Relaxed point defects in MgZnSi2As4 (I-4)

Each is one defect in a periodic cell, named by the atoms that it adds and removes. Nearby atoms may have rearranged, and its site needn't be the most stable one. Unless it was free, the lattice is the bulk crystal's, which may come from another functional.

One As vacancy (As23Mg6Si12Zn6, charge +3), relaxed in r2SCAN:
47
Lattice="2.8709 -8.6127 -5.4465 2.8709 8.6127 -5.4465 8.6127 -2.8709 5.4465" pbc="T T T"
Zn 5.647 -2.959 -8.214
As 7.211 -1.414 -6.95
As 4.355 1.251 -6.911
As 4.323 -4.427 -6.794
Si 5.523 -0.409 -5.809
Si 5.698 -5.731 -5.41
Mg 8.603 -2.948 -5.433
Mg 2.876 -2.82 -5.371
As 4.411 -7.154 -4.066
As 12.794 -4.397 -4.095
As 10.244 -1.481 -4.13
As 4.451 4.36 -4.135
As 7.048 -4.396 -4.024
As 4.529 -1.281 -3.957
Si 5.746 -8.595 -2.783
Zn 2.888 -5.747 -2.758
Si 11.478 -2.964 -2.764
Si 5.782 -2.92 -2.723
Zn 2.794 0.104 -2.74
Zn 8.585 -5.758 -2.636
Zn 8.98 -0.299 -2.477
Si 5.502 3.263 -2.427
As 7.343 4.172 -1.475
As 10.024 -9.88 -1.379
As 4.239 -4.175 -1.389
As 10 -4.175 -1.365
As 7.211 -1.569 -1.395
As 1.507 -1.546 -1.426
As 4.25 1.621 -1.388
As 10.016 1.593 -1.413
As 7.166 -7.359 -1.335
Si 8.64 -8.606 0.002
Mg 5.86 -5.619 -0.049
Si 8.619 -2.85 0.01
Si 2.9 -2.804 -0.026
Mg 5.767 0.048 -0.024
Mg 11.485 -0.048 -0.029
Si 8.588 2.806 0.035
As 9.904 -7.22 1.427
As 7.334 -4.219 1.442
As 4.194 -1.43 1.363
As 9.882 -1.418 1.385
As 7.268 1.488 1.443
Si 8.635 -5.723 2.721
Zn 5.792 -2.735 2.674
Si 8.597 0.033 2.742
Mg 8.604 -2.889 5.415

One As vacancy (As23Mg6Si12Zn6, charge -3), relaxed in r2SCAN:
47
Lattice="2.8709 -8.6127 -5.4465 2.8709 8.6127 -5.4465 8.6127 -2.8709 5.4465" pbc="T T T"
Zn 5.734 -2.86 -8.205
Si 8.646 -0.037 -8.166
Zn 5.707 2.837 -8.083
As 7.14 -1.322 -6.897
As 4.361 -4.441 -6.832
As 4.422 1.155 -6.785
Si 5.814 -5.756 -5.49
Mg 2.981 -2.764 -5.388
Mg 8.603 -2.779 -5.392
Si 11.476 0.014 -5.426
Si 6.214 0.224 -5.306
Mg 7.97 2.275 -4.859
As 4.491 -7.13 -4.06
As 12.769 -4.362 -4.065
As 4.675 -1.279 -4.059
As 4.401 4.39 -4.078
As 7.049 -4.349 -4.027
As 10.218 -1.361 -4.006
Zn 8.324 0.119 -3.18
Si 5.96 2.938 -2.944
Zn 2.98 0.034 -2.772
Si 5.733 -2.908 -2.652
Si 11.506 -2.853 -2.736
Si 11.447 2.87 -2.735
Zn 8.629 5.696 -2.737
Zn 8.534 -5.784 -2.627
As 7.28 -1.57 -1.469
As 1.508 -1.537 -1.462
As 9.908 1.549 -1.467
As 4.393 1.659 -1.517
As 10.003 -9.888 -1.413
As 10.012 -4.187 -1.39
As 7.187 4.262 -1.321
As 7.066 -7.277 -1.224
As 4.3 -4.282 -1.245
Mg 5.769 0.007 -0.096
Mg 11.505 -0.02 -0.123
Si 2.843 -2.873 -0.026
Si 8.555 -2.92 -0.008
Mg 0.014 0.006 0.001
Si 8.603 2.894 -0.027
As 7.199 -4.412 1.31
As 4.212 -1.472 1.342
As 9.957 -7.186 1.402
As 9.902 -1.496 1.367
As 7.288 1.486 1.403
Si 8.622 0.007 2.702

One As vacancy (As23Mg6Si12Zn6, charge +1), relaxed in r2SCAN:
47
Lattice="2.8709 -8.6127 -5.4465 2.8709 8.6127 -5.4465 8.6127 -2.8709 5.4465" pbc="T T T"
Zn 5.687 -2.858 -8.153
As 7.139 -1.287 -6.901
As 4.346 -4.447 -6.837
As 4.41 1.297 -6.838
Mg 8.563 -2.833 -5.46
Si 5.742 -5.718 -5.434
Mg 2.962 -2.786 -5.396
Si 6.034 0.228 -5.406
Mg 8.172 2.471 -5.272
As 4.459 -7.138 -4.069
As 12.802 -4.36 -4.093
As 10.268 -1.467 -4.104
As 4.63 -1.274 -4.086
As 4.421 4.367 -4.128
As 7.069 -4.359 -4.041
Si 5.761 -8.629 -2.752
Zn 2.918 -0.017 -2.815
Zn 2.866 -5.72 -2.746
Si 5.756 -2.884 -2.733
Si 11.542 -2.912 -2.686
Zn 8.565 -5.754 -2.643
Si 5.579 3.149 -2.555
Zn 8.932 -0.282 -2.495
As 1.486 -1.549 -1.469
As 9.994 -9.893 -1.417
As 4.275 -4.207 -1.362
As 10.016 -4.186 -1.376
As 7.215 -1.598 -1.385
As 4.26 1.596 -1.441
As 9.997 1.596 -1.417
As 7.274 4.215 -1.419
As 7.135 -7.305 -1.322
Si 2.872 -2.834 -0.063
Si 8.627 -8.584 -0.016
Si 8.562 -2.944 0.006
Mg 11.449 -0.072 -0.028
Mg 5.751 0.029 -0.037
Si 8.582 2.846 0.03
As 7.173 -4.398 1.314
As 4.182 -1.462 1.343
As 9.933 -7.19 1.371
As 9.861 -1.527 1.393
As 7.276 1.48 1.428
Zn 5.786 -2.825 2.635
Si 8.602 -5.731 2.665
Si 8.607 -0.003 2.714
Mg 8.63 -2.853 5.406

One As vacancy (As23Mg6Si12Zn6, charge -1), relaxed in r2SCAN:
47
Lattice="2.8709 -8.6127 -5.4465 2.8709 8.6127 -5.4465 8.6127 -2.8709 5.4465" pbc="T T T"
Zn 5.738 -2.925 -8.261
As 7.106 -1.344 -6.977
As 4.36 -4.433 -6.849
As 4.362 1.28 -6.84
Si 5.812 -5.746 -5.516
Si 6.05 0.183 -5.517
Mg 2.963 -2.792 -5.398
Mg 8.526 -2.797 -5.44
Mg 2.882 2.851 -5.437
Mg 7.863 2.356 -5.022
As 4.493 -7.135 -4.104
As 12.788 -4.346 -4.06
As 10.229 -1.424 -4.077
As 4.63 -1.285 -4.099
As 4.484 4.347 -4.087
As 7.059 -4.364 -4.042
Si 6.029 2.928 -2.884
Si 5.761 -8.653 -2.761
Zn 2.987 0.036 -2.772
Zn 2.879 -5.743 -2.739
Si 5.739 -2.902 -2.729
Si 11.504 -2.895 -2.7
Zn 8.514 -5.787 -2.621
Zn 8.921 -0.218 -2.457
As 1.502 -1.528 -1.475
As 4.396 1.669 -1.531
As 9.983 -9.873 -1.417
As 9.992 -4.192 -1.373
As 7.208 -1.595 -1.378
As 9.994 1.642 -1.367
As 4.286 -4.229 -1.322
As 7.201 4.309 -1.318
As 7.029 -7.283 -1.237
Si 2.845 -2.859 -0.053
Mg 5.725 0.056 -0.053
Si 8.598 -8.564 -0.013
Si 8.551 -2.937 0.029
Si 8.543 2.944 0.014
As 7.161 -4.408 1.305
As 4.203 -1.474 1.335
As 9.926 -7.186 1.385
As 9.868 -1.506 1.403
As 7.276 1.5 1.42
Si 8.598 -5.708 2.674
Zn 5.761 -2.886 2.697
Si 8.607 0.019 2.717
Mg 8.618 -2.849 5.415

One As vacancy (As23Mg6Si12Zn6, charge +2, atomic moments summing to 0.4 μB), loosely relaxed in r2SCAN:
47
Lattice="2.8709 -8.6127 -5.4465 2.8709 8.6127 -5.4465 8.6127 -2.8709 5.4465" pbc="T T T"
Zn 5.661 -2.915 -8.191
As 7.158 -1.366 -6.947
As 4.361 1.285 -6.881
As 4.34 -4.444 -6.821
Si 5.795 -0.059 -5.574
Mg 8.575 -2.878 -5.456
Si 5.72 -5.722 -5.414
Mg 2.915 -2.816 -5.403
Mg 8.529 2.812 -5.4
As 4.438 -7.145 -4.059
As 12.801 -4.381 -4.099
As 10.26 -1.48 -4.119
As 4.438 4.353 -4.134
As 7.061 -4.371 -4.033
As 4.549 -1.32 -4.022
Si 5.746 -8.624 -2.763
Zn 2.867 0.019 -2.785
Zn 2.867 -5.74 -2.749
Si 5.769 -2.902 -2.724
Si 11.511 -2.948 -2.727
Zn 8.573 -5.752 -2.649
Zn 8.952 -0.299 -2.495
Si 5.518 3.223 -2.463
As 10.011 -9.886 -1.395
As 4.242 -4.181 -1.384
As 10.007 -4.185 -1.375
As 1.491 -1.552 -1.441
As 7.213 -1.582 -1.386
As 4.243 1.604 -1.41
As 9.997 1.594 -1.426
As 7.31 4.195 -1.437
As 7.16 -7.345 -1.339
Si 8.636 -8.598 -0.004
Si 8.6 -2.892 0.003
Si 2.884 -2.816 -0.035
Mg 11.452 -0.056 -0.028
Mg 5.757 0.04 -0.03
Si 8.585 2.82 0.034
As 9.923 -7.206 1.393
As 7.273 -4.288 1.392
As 9.877 -1.481 1.396
As 4.19 -1.445 1.355
As 7.272 1.479 1.437
Si 8.626 -5.734 2.693
Zn 5.79 -2.776 2.662
Si 8.605 0.009 2.728
Mg 8.621 -2.866 5.416

One As vacancy (As23Mg6Si12Zn6, charge -2, atomic moments summing to 0.4 μB), relaxed in r2SCAN:
47
Lattice="2.8709 -8.6127 -5.4465 2.8709 8.6127 -5.4465 8.6127 -2.8709 5.4465" pbc="T T T"
Zn 5.732 -2.904 -8.24
Zn 5.751 2.866 -8.142
As 7.124 -1.352 -6.948
As 4.356 -4.439 -6.841
As 4.389 1.241 -6.82
Si 5.81 -5.748 -5.498
Si 6.074 0.165 -5.455
Mg 2.951 -2.79 -5.4
Mg 8.573 -2.784 -5.403
Mg 7.922 2.179 -4.851
As 4.493 -7.136 -4.083
As 12.785 -4.347 -4.062
As 4.626 -1.305 -4.083
As 4.443 4.358 -4.083
As 7.053 -4.352 -4.034
As 10.23 -1.385 -4.031
Zn 8.615 0.09 -2.873
Si 5.986 2.93 -2.892
Zn 2.984 0.034 -2.772
Si 5.771 -8.655 -2.742
Si 5.734 -2.906 -2.681
Si 11.509 -2.875 -2.714
Zn 8.524 -5.783 -2.627
As 7.256 -1.551 -1.461
As 1.521 -1.537 -1.464
As 4.386 1.663 -1.514
As 9.997 -9.886 -1.417
As 9.999 -4.18 -1.383
As 9.977 1.61 -1.395
As 4.314 -4.276 -1.259
As 7.195 4.291 -1.316
As 7.05 -7.282 -1.232
Mg 5.751 0.028 -0.076
Si 8.605 -8.585 0.001
Si 2.853 -2.879 -0.035
Si 8.548 -2.907 -0.005
Mg 0.019 0.011 -0.023
Mg 11.491 -0.023 -0.042
Si 8.578 2.929 -0.005
As 7.177 -4.406 1.293
As 4.209 -1.474 1.337
As 9.935 -7.187 1.4
As 9.88 -1.499 1.387
As 7.285 1.5 1.408
Si 8.593 -5.706 2.691
Zn 5.761 -2.903 2.697
Si 8.611 0.015 2.708

One Mg vacancy (As24Mg5Si12Zn6, charge -2), loosely relaxed in r2SCAN:
47
Lattice="2.8709 -8.6127 -5.4465 2.8709 8.6127 -5.4465 8.6127 -2.8709 5.4465" pbc="T T T"
Zn 5.686 -2.791 -8.276
As 4.362 -4.426 -6.889
As 7.124 -1.297 -6.857
As 4.341 1.291 -6.862
Mg 8.603 -2.882 -5.468
Si 5.718 -0.009 -5.458
Si 5.689 -5.767 -5.449
Mg 2.874 2.864 -5.444
As 4.33 -7.312 -4.275
As 12.895 -4.181 -4.25
As 7.016 -4.364 -4.061
As 10.174 -1.399 -4.058
As 7.029 1.388 -4.058
As 4.456 4.353 -4.055
As 4.415 -1.391 -4.026
Si 5.704 -8.583 -2.79
Zn 2.924 -5.839 -2.846
Si 11.513 -2.91 -2.789
Zn 8.609 -5.747 -2.72
Si 5.732 -2.885 -2.731
Zn 8.618 0.001 -2.723
Si 5.741 2.87 -2.723
Zn 2.778 -0.056 -2.624
As 7.215 -7.335 -1.412
As 4.247 -4.195 -1.431
As 10.019 -4.169 -1.404
As 7.217 -1.587 -1.388
As 4.254 1.577 -1.394
As 10.006 1.576 -1.392
As 7.241 4.151 -1.391
As 10.172 -10.006 -1.199
As 1.332 -1.479 -1.184
Si 8.634 -8.649 -0.032
Mg 11.482 -5.77 -0.001
Mg 5.755 -5.739 -0.005
Si 2.865 -2.854 -0.024
Si 8.624 -2.881 0.01
Mg 5.73 0.002 0.018
Si 8.656 2.897 0.035
As 9.897 -7.228 1.406
As 7.329 -4.275 1.412
As 4.189 -1.503 1.437
As 9.908 -1.474 1.413
As 7.327 1.481 1.401
Si 8.662 -5.719 2.777
Zn 5.839 -2.819 2.822
Si 8.571 -0.027 2.769

One Mg vacancy (As24Mg5Si12Zn6, charge -1, atomic moments summing to 0.5 μB), loosely relaxed in r2SCAN:
47
Lattice="2.8709 -8.6127 -5.4465 2.8709 8.6127 -5.4465 8.6127 -2.8709 5.4465" pbc="T T T"
Zn 5.723 -2.786 -8.27
As 4.375 -4.401 -6.883
As 7.116 -1.288 -6.851
As 4.334 1.295 -6.857
Si 5.714 -5.752 -5.455
Mg 8.597 -2.886 -5.47
Mg 2.869 -2.89 -5.44
Si 5.706 -0.003 -5.449
Si 11.477 -0.016 -5.439
Mg 2.875 2.87 -5.442
As 4.325 -7.276 -4.293
As 12.89 -4.179 -4.262
As 10.156 -1.398 -4.053
As 7.028 1.387 -4.062
As 4.459 4.35 -4.052
As 7.017 -4.359 -4.048
As 4.414 -1.392 -4.018
Si 5.691 -8.594 -2.792
Zn 2.908 -5.839 -2.822
Si 11.51 -2.893 -2.788
Zn 8.62 -5.739 -2.726
Si 5.727 -2.882 -2.722
Zn 8.597 0 -2.72
Si 5.738 2.857 -2.723
Zn 8.682 5.731 -2.664
Zn 2.785 -0.056 -2.625
As 7.226 -7.335 -1.436
As 4.248 -4.202 -1.428
As 10.027 -4.174 -1.41
As 7.216 -1.588 -1.385
As 4.257 1.568 -1.391
As 10.009 1.562 -1.403
As 7.228 4.141 -1.386
As 10.095 -9.992 -1.241
As 1.335 -1.48 -1.18
Mg 5.757 -5.746 -0.003
Si 2.867 -2.867 -0.016
Si 8.634 -2.875 -0.002
Mg 5.746 0.006 0.017
Si 8.665 2.877 0.02
As 9.907 -7.227 1.415
As 7.348 -4.279 1.403
As 4.187 -1.492 1.428
As 9.922 -1.484 1.416
As 7.337 1.474 1.419
Si 8.663 -5.722 2.783
Si 8.622 -0.028 2.778

One Zn vacancy (As24Mg6Si12Zn5, charge -2), loosely relaxed in r2SCAN:
47
Lattice="2.8709 -8.6127 -5.4465 2.8709 8.6127 -5.4465 8.6127 -2.8709 5.4465" pbc="T T T"
Mg 5.783 0.095 -10.755
Zn 5.749 -2.885 -8.176
As 4.478 1.305 -7.012
As 4.366 -4.45 -6.806
As 7.157 -1.314 -6.848
Mg 2.957 2.811 -5.579
Mg 8.629 -2.88 -5.456
Si 5.706 -0.007 -5.499
Si 5.752 -5.787 -5.402
Mg 2.825 -2.966 -5.316
As 4.456 -1.398 -4.052
As 7.051 1.388 -4.099
As 4.445 4.344 -4.1
As 12.766 -4.355 -4.043
As 7.063 -4.335 -4.046
As 10.196 -1.428 -4.05
As 4.426 -7.001 -3.884
Si 5.729 -8.602 -2.771
Zn 8.633 0.01 -2.757
Si 5.749 2.863 -2.772
Zn 8.589 -5.751 -2.687
Si 5.732 -2.882 -2.7
Si 11.494 -2.888 -2.666
Zn 2.863 -0.013 -2.72
As 4.123 -4.18 -1.58
As 10.015 -9.89 -1.356
As 7.198 -7.339 -1.372
As 7.248 -1.569 -1.41
As 1.421 -1.523 -1.36
As 4.28 1.58 -1.41
As 10.005 1.585 -1.395
As 7.227 4.152 -1.413
As 10.015 -4.213 -1.34
Mg 5.648 -5.669 -0.131
Si 2.898 -2.866 -0.062
Si 8.615 -2.869 0.002
Mg 5.752 -0.008 -0.012
Si 8.606 2.858 0.003
Si 8.626 -8.56 0.061
As 7.267 -4.249 1.358
As 4.175 -1.483 1.384
As 9.936 -1.454 1.369
As 7.311 1.47 1.414
As 9.926 -7.317 1.595
Si 8.596 -5.724 2.685
Zn 5.758 -2.842 2.73
Si 8.634 0.001 2.737

One Zn vacancy (As24Mg6Si12Zn5, charge -1, atomic moments summing to 0.5 μB), relaxed in r2SCAN:
47
Lattice="2.8709 -8.6127 -5.4465 2.8709 8.6127 -5.4465 8.6127 -2.8709 5.4465" pbc="T T T"
Mg 5.783 0.09 -10.725
Zn 5.75 -2.883 -8.181
As 4.425 1.345 -7.015
As 7.151 -1.299 -6.863
As 4.383 -4.465 -6.819
Mg 8.614 -2.87 -5.459
Si 5.715 0.03 -5.532
Mg 2.939 2.813 -5.527
Si 5.763 -5.804 -5.418
Mg 2.907 -2.927 -5.37
Si 11.492 0.01 -5.391
As 4.483 -1.371 -4.067
As 7.052 1.394 -4.111
As 4.457 4.351 -4.091
As 12.754 -4.358 -4.035
As 7.049 -4.34 -4.049
As 10.195 -1.431 -4.031
As 4.461 -7.005 -3.881
Si 5.749 -8.615 -2.776
Zn 8.626 0.006 -2.758
Si 5.757 2.863 -2.769
Zn 8.58 -5.764 -2.701
Si 5.733 -2.881 -2.697
Zn 2.876 -0.004 -2.733
Si 11.45 2.911 -2.691
Zn 8.622 5.748 -2.706
Si 11.486 -2.903 -2.649
As 4.093 -4.182 -1.598
As 7.2 -7.337 -1.371
As 7.247 -1.571 -1.404
As 4.293 1.572 -1.419
As 10 1.567 -1.379
As 7.224 4.152 -1.399
As 10.027 -9.919 -1.346
As 9.993 -4.235 -1.345
As 1.439 -1.5 -1.349
Mg 5.639 -5.688 -0.145
Si 2.898 -2.859 -0.051
Si 8.613 -2.886 0.008
Mg 5.755 -0.007 -0.007
Si 8.603 2.852 0.012
As 7.262 -4.276 1.354
As 4.19 -1.496 1.389
As 9.917 -1.47 1.382
As 7.311 1.465 1.424
As 9.904 -7.216 1.51
Si 8.628 -0.008 2.746

One Si vacancy (As24Mg6Si11Zn6, charge -4), relaxed in r2SCAN:
47
Lattice="2.8709 -8.6127 -5.4465 2.8709 8.6127 -5.4465 8.6127 -2.8709 5.4465" pbc="T T T"
Zn 5.853 -2.974 -8.302
Si 8.61 -0.032 -8.163
Zn 5.7 2.864 -8.056
As 7.173 -1.391 -6.865
As 4.344 -4.441 -6.846
As 4.367 1.249 -6.713
Mg 8.736 -3.028 -5.576
Si 5.703 -5.884 -5.495
Si 11.465 -0.002 -5.453
Mg 14.34 -2.871 -5.433
Si 5.916 -0.038 -5.387
Si 5.617 5.777 -5.418
Mg 8.461 2.778 -5.288
Mg 3.009 2.994 -5.316
As 6.992 -4.377 -4.123
As 4.467 -1.41 -4.065
As 10.203 -1.446 -4.059
As 4.377 -7.135 -3.961
As 12.827 -4.372 -3.983
As 6.875 1.39 -3.875
As 4.675 4.311 -3.947
Zn 8.594 -5.752 -2.799
Zn 8.598 0.046 -2.848
Si 5.729 -2.915 -2.732
Si 11.543 -2.871 -2.697
Zn 2.948 0.094 -2.668
Si 11.452 2.883 -2.697
Zn 8.51 5.707 -2.62
As 7.199 3.974 -1.557
As 1.476 -1.498 -1.471
As 4.273 1.773 -1.541
As 10.003 -9.889 -1.413
As 7.189 -7.271 -1.371
As 9.989 -4.165 -1.413
As 7.204 -1.563 -1.419
As 10.031 1.54 -1.36
As 4.239 -4.14 -1.327
Mg 5.636 0.137 -0.163
Si 8.629 2.992 -0.066
Mg 11.478 -5.744 -0.003
Si 8.578 -2.86 -0.016
As 4.191 -1.428 1.344
As 7.334 1.498 1.312
As 9.891 -7.22 1.42
As 7.289 -4.26 1.395
As 9.901 -1.443 1.355
Si 8.606 0.034 2.691

One Si vacancy (As24Mg6Si11Zn6, charge -3, atomic moments summing to 0.5 μB), relaxed in r2SCAN:
47
Lattice="2.8709 -8.6127 -5.4465 2.8709 8.6127 -5.4465 8.6127 -2.8709 5.4465" pbc="T T T"
Mg 5.733 0.007 -10.874
Zn 5.823 -2.953 -8.213
Si 8.607 -0.027 -8.159
Zn 5.71 2.868 -8.073
As 4.342 -4.443 -6.825
As 7.188 -1.383 -6.83
As 4.366 1.244 -6.756
Mg 8.744 -3.046 -5.569
Si 5.71 -5.881 -5.483
Si 5.878 -0.024 -5.404
Si 11.468 -0.004 -5.449
Mg 2.936 2.897 -5.375
Si 5.687 5.767 -5.424
Mg 8.514 2.804 -5.332
As 6.997 -4.378 -4.12
As 4.464 -1.395 -4.054
As 10.185 -1.441 -4.063
As 4.385 -7.136 -3.964
As 12.835 -4.369 -3.985
As 4.555 4.306 -4.032
As 6.908 1.428 -3.934
Zn 8.597 -5.75 -2.797
Zn 8.586 0.036 -2.807
Si 5.744 -2.9 -2.744
Si 11.524 -2.877 -2.707
Si 11.464 2.873 -2.703
Zn 2.945 0.076 -2.628
Zn 8.545 5.72 -2.608
As 4.267 1.796 -1.56
As 7.22 3.978 -1.58
As 10.013 -9.883 -1.404
As 7.207 -7.284 -1.383
As 9.986 -4.164 -1.413
As 4.264 -4.148 -1.35
As 7.2 -1.558 -1.407
As 1.473 -1.53 -1.432
As 10.009 1.56 -1.364
Mg 5.63 0.147 -0.17
Mg 11.475 -5.73 0.006
Si 8.583 -2.865 -0.01
Si 8.617 2.996 -0.046
As 7.327 1.497 1.314
As 9.899 -7.224 1.417
As 7.299 -4.257 1.403
As 9.887 -1.471 1.392
As 4.205 -1.428 1.363
Si 8.604 0.041 2.699

One interstitial As atom (As25Mg6Si12Zn6, charge +1), relaxed in r2SCAN:
49
Lattice="2.8709 -8.6127 -5.4465 2.8709 8.6127 -5.4465 8.6127 -2.8709 5.4465" pbc="T T T"
Zn 6.81 -2.806 -8.085
As 4.323 1.364 -6.79
As 7.433 -1.07 -6.701
As 3.833 -4.667 -6.613
Si 5.68 -5.75 -5.514
Si 5.739 0.034 -5.473
Si 11.46 -0.029 -5.453
Mg 8.71 -2.896 -5.417
Mg 2.885 8.489 -5.393
As 4.779 4.243 -4.276
As 7.028 -4.348 -4.183
As 4.449 -7.161 -4.08
As 4.456 -1.384 -4.124
As 7.117 1.316 -4.072
As 12.582 -4.366 -4.012
As 10.179 -1.385 -4.01
As 1.864 4.945 -3.161
Si 5.882 -8.527 -2.794
Zn 2.864 -5.751 -2.753
Zn 8.616 -5.701 -2.811
Si 5.775 -2.872 -2.846
Zn 2.799 -0.042 -2.8
Si 5.826 2.784 -2.804
Zn 8.511 5.64 -2.772
Zn 8.62 -0.039 -2.69
Si 11.431 2.835 -2.742
Si 11.427 -2.803 -2.625
As 4.149 1.635 -1.569
As 4.35 -4.178 -1.538
As 7.324 -7.263 -1.44
As 9.902 -4.116 -1.422
As 1.479 -1.622 -1.434
As 7.158 -1.569 -1.437
As 9.978 1.566 -1.388
As 7.156 4.102 -1.433
As 9.842 -10.13 -1.327
Si 3.04 -2.845 -0.163
Mg 5.635 0.065 -0.168
Mg 5.74 -5.77 -0.064
Si 8.497 -2.869 -0.015
Si 8.5 2.798 -0.032
Mg 11.303 -5.597 0.083
Mg 11.398 0.087 0.135
As 4.239 -1.459 1.329
As 9.873 -7.244 1.404
As 7.261 -4.303 1.383
As 9.807 -1.51 1.383
As 7.191 1.404 1.361
Si 8.342 -0.216 2.726

One interstitial As atom (As25Mg6Si12Zn6, charge +3), loosely relaxed in r2SCAN:
49
Lattice="2.8709 -8.6127 -5.4465 2.8709 8.6127 -5.4465 8.6127 -2.8709 5.4465" pbc="T T T"
Si 8.487 -0.052 -8.176
Zn 5.715 2.843 -8.152
Zn 5.66 -2.934 -8.148
As 4.28 1.31 -6.86
As 4.291 -4.481 -6.8
As 7.069 -1.356 -6.839
Si 5.694 0.002 -5.552
Si 5.681 -5.789 -5.432
Mg 2.85 -2.886 -5.398
Mg 8.529 -2.889 -5.392
Mg 14.308 -2.944 -5.379
Si 11.527 -0.107 -5.373
Si 5.685 5.717 -5.399
As 9.267 1.859 -4.454
As 4.37 -1.264 -4.082
As 4.382 -7.156 -4.028
As 12.714 -4.402 -4.003
As 6.917 -4.347 -3.992
As 10.137 -1.444 -4.016
As 4.366 4.323 -4.045
As 6.929 1.281 -3.942
Zn 8.7 -5.734 -2.797
Si 5.542 -2.803 -2.791
Si 11.446 -2.907 -2.715
Zn 2.786 0.003 -2.674
Si 5.666 2.927 -2.685
Zn 8.449 5.742 -2.654
Zn 8.556 -0.178 -2.6
Si 11.483 2.781 -2.624
As 9.981 -10.002 -1.37
As 7.239 -7.434 -1.372
As 4.194 -4.171 -1.382
As 7.086 -1.66 -1.356
As 1.448 -1.6 -1.354
As 4.214 1.556 -1.395
As 9.97 -4.193 -1.346
As 9.892 1.536 -1.339
As 7.14 4.154 -1.326
Mg 6.664 -4.809 -1.164
Si 8.567 -2.888 0.005
Mg 11.397 -0.067 0.04
Mg 5.645 -0.026 0.008
Si 8.53 2.855 0.052
As 9.895 -7.247 1.431
As 4.104 -1.479 1.428
As 7.253 1.399 1.399
As 7.243 -4.313 1.501
As 9.795 -1.531 1.463
Si 8.54 -0.03 2.785

One interstitial As atom (As25Mg6Si12Zn6, charge -1), relaxed in r2SCAN:
49
Lattice="2.8709 -8.6127 -5.4465 2.8709 8.6127 -5.4465 8.6127 -2.8709 5.4465" pbc="T T T"
Zn 5.711 -2.907 -8.267
Si 8.624 -0.058 -8.186
As 4.425 -4.538 -6.907
As 7.108 -1.312 -6.87
As 4.336 1.5 -6.667
Mg 8.559 -2.894 -5.469
Si 5.758 0.033 -5.49
Si 5.721 -5.83 -5.442
Mg 8.644 2.865 -5.407
Mg 2.862 3.018 -5.214
As 4.393 -7.299 -4.124
As 7.007 -4.387 -4.05
As 4.452 -1.386 -4.139
As 10.157 -1.378 -4.115
As 7.036 1.411 -4.047
As 4.609 4.373 -3.948
As 10.038 -7.166 -3.804
As 12.53 -4.13 -3.538
Zn 8.501 -0.071 -2.854
Zn 2.884 -5.789 -2.816
Si 5.711 -2.875 -2.762
Zn 2.919 0.019 -2.804
Zn 8.491 -5.7 -2.568
Si 5.825 2.852 -2.641
Zn 8.631 5.65 -2.609
Si 11.32 -2.559 -2.461
As 10.463 1.122 -1.961
As 1.638 -1.607 -1.485
As 4.306 -4.23 -1.437
As 7.155 -1.553 -1.398
As 4.284 1.543 -1.401
As 10.049 -10.047 -1.295
As 7.177 -7.381 -1.338
As 9.881 -4.029 -1.307
As 7.231 4.117 -1.25
Mg 11.629 -5.619 -0.343
As 10.489 2.641 -0.129
Si 8.669 -8.646 -0.025
Si 2.975 -2.903 -0.021
Mg 5.74 0.025 0.046
Mg 11.351 5.317 0.039
Si 8.484 -2.833 0.082
Si 8.386 3.073 0.52
As 10.182 -7.214 1.081
As 4.253 -1.53 1.44
As 9.847 -1.446 1.401
As 7.336 -4.321 1.472
Si 8.883 -5.845 2.491
Si 8.574 -0.069 2.81

One interstitial As atom (As25Mg6Si12Zn6, charge -3), loosely relaxed in r2SCAN:
49
Lattice="2.8709 -8.6127 -5.4465 2.8709 8.6127 -5.4465 8.6127 -2.8709 5.4465" pbc="T T T"
Zn 5.755 -2.895 -8.229
Si 8.599 -0.065 -8.189
As 4.449 -4.544 -6.932
As 4.316 1.331 -6.863
As 7.118 -1.331 -6.847
Si 5.751 -5.835 -5.484
Si 5.723 0.016 -5.479
Mg 8.637 -2.898 -5.432
Si 5.772 5.657 -5.447
Mg 8.598 2.961 -5.312
As 4.384 -1.469 -4.208
As 4.413 -7.231 -4.104
As 12.739 -4.423 -4.094
As 6.947 -4.337 -4.091
As 10.234 -1.362 -4.079
As 4.443 4.271 -4.063
As 7.012 1.398 -4.038
As 9.891 -6.703 -3.33
Zn 2.853 -5.759 -2.801
Si 5.679 -2.87 -2.813
Si 11.491 -2.877 -2.774
Zn 8.753 0.132 -2.686
Si 5.721 2.831 -2.668
Zn 8.675 5.607 -2.723
Zn 3.211 -0.182 -2.548
Zn 8.173 -5.44 -2.349
As 10.249 1.867 -1.616
As 10.028 -9.917 -1.487
As 7.13 -1.493 -1.472
As 4.27 -4.228 -1.439
As 9.906 -3.944 -1.379
As 1.611 -1.618 -1.419
As 7.037 -7.358 -1.256
As 7.234 4.081 -1.347
As 4.446 1.469 -1.214
Mg 11.457 -5.739 -0.43
Si 8.646 -8.622 -0.089
Mg 11.448 5.633 -0.129
Mg 11.342 -0.002 -0.015
Si 8.753 -2.53 0.062
As 8.758 0.306 0.221
Si 8.372 2.661 0.237
Mg 6.042 0.149 0.378
As 10.073 -7.198 1.149
As 7.486 -4.149 1.254
As 4.23 -1.526 1.397
As 10.19 -1.704 1.776
Si 8.839 -5.666 2.462
Si 8.63 0.034 2.568
